Relaxed structures: I4/mcm W5Si3(101) on R-3m Sr3P2O8(0001)

2 cells of W5Si3(101) on 4 of Sr3P2O8(0001), with [010] along [10-10]; the film is strained by −0.5% and −3.2% in the plane and +1.9% along its normal. The learned potential PET-MAD placed the film on the substrate, for up to three pairs of terminations. DFT then relaxed up to 6 Å on each side of the interface, with the rest of the substrate held and the rest of the film rigid, and the same atoms of each slab alone.

The strained slab of I4/mcm W5Si3(101) alone (36 Si and 60 W atoms), relaxed in r2SCAN+rVV10:
96
Lattice="0 9.2895 0 -10.7265 0 0 0 0 25.6" pbc="T T F"
Si -7.579 3.712 6.478
Si -2.216 8.357 6.477
Si -9.355 0.556 6.724
Si -3.993 5.201 6.724
W -4.174 0.593 6.845
W -9.537 5.239 6.845
W -7.009 1.374 7.048
W -1.646 6.019 7.048
Si -0.908 3.664 7.12
Si -6.272 8.309 7.12
W -1.091 1.191 7.188
W -6.456 5.836 7.19
W -5.36 3.277 7.784
W -10.724 7.921 7.783
W -9.448 2.8 8.143
W -4.084 7.445 8.142
Si -3.07 2.314 8.2
Si -8.435 6.957 8.206
Si -10.503 0.706 9.149
W -5.137 0.704 9.073
W -2.78 4.607 9.06
W -10.501 5.348 9.073
Si -5.139 5.35 9.15
W -8.143 9.252 9.06
W -2.324 0.05 9.241
W -7.687 4.693 9.242
Si -7.236 2.277 9.483
Si -1.873 6.923 9.483
W -1.084 2.775 9.847
W -6.447 7.42 9.847
W -5.161 3.245 10.589
W -10.524 7.889 10.588
Si -9.713 3.764 10.914
Si -4.349 8.409 10.914
W -9.23 1.397 11.22
W -3.867 6.042 11.22
W -6.32 0.69 11.322
Si -0.97 0.713 11.332
W -0.957 5.335 11.322
Si -6.333 5.358 11.332
W -3.433 1.375 11.463
W -8.797 6.02 11.462
Si -2.945 3.768 11.713
Si -8.309 8.413 11.714
W -7.532 3.273 12.111
W -2.168 7.918 12.111
W -0.858 2.779 12.789
W -6.221 7.424 12.789
Si -5.458 2.264 13.188
Si -0.094 6.909 13.188
W -10.348 0.015 13.441
W -4.985 4.66 13.441
W -7.436 0.707 13.567
Si -2.07 0.701 13.568
Si -7.433 5.346 13.568
W -2.073 5.351 13.567
W -4.518 0.018 13.69
W -9.882 4.663 13.69
Si -9.403 2.264 13.921
Si -4.04 6.909 13.921
W -3.273 2.784 14.326
W -8.636 7.428 14.326
W -7.34 3.262 14.994
W -1.977 7.907 14.994
Si -1.197 3.78 15.398
Si -6.56 8.425 15.398
W -0.715 1.397 15.622
W -6.078 6.042 15.622
W -8.566 0.719 15.827
Si -3.192 0.703 15.765
Si -8.555 5.347 15.765
W -3.203 5.364 15.827
W -5.623 1.359 15.953
W -0.26 6.003 15.953
Si -5.154 3.772 16.1
Si -10.517 8.417 16.1
W -9.722 3.252 16.553
W -4.359 7.896 16.553
W -3.04 2.793 17.187
W -8.403 7.437 17.187
W -7.191 4.564 17.698
W -1.828 9.208 17.698
Si -7.66 2.118 17.803
Si -2.297 6.763 17.803
W -1.19 4.558 17.995
W -6.554 9.203 17.995
W -9.763 0.67 18.088
W -4.4 5.314 18.088
Si -4.159 0.791 18.233
Si -9.523 5.436 18.233
W -5.4 2.892 18.516
W -0.037 7.537 18.516
Si -1.067 2.109 18.633
Si -6.431 6.753 18.633
W -9.602 3.162 19.058
W -4.239 7.806 19.058
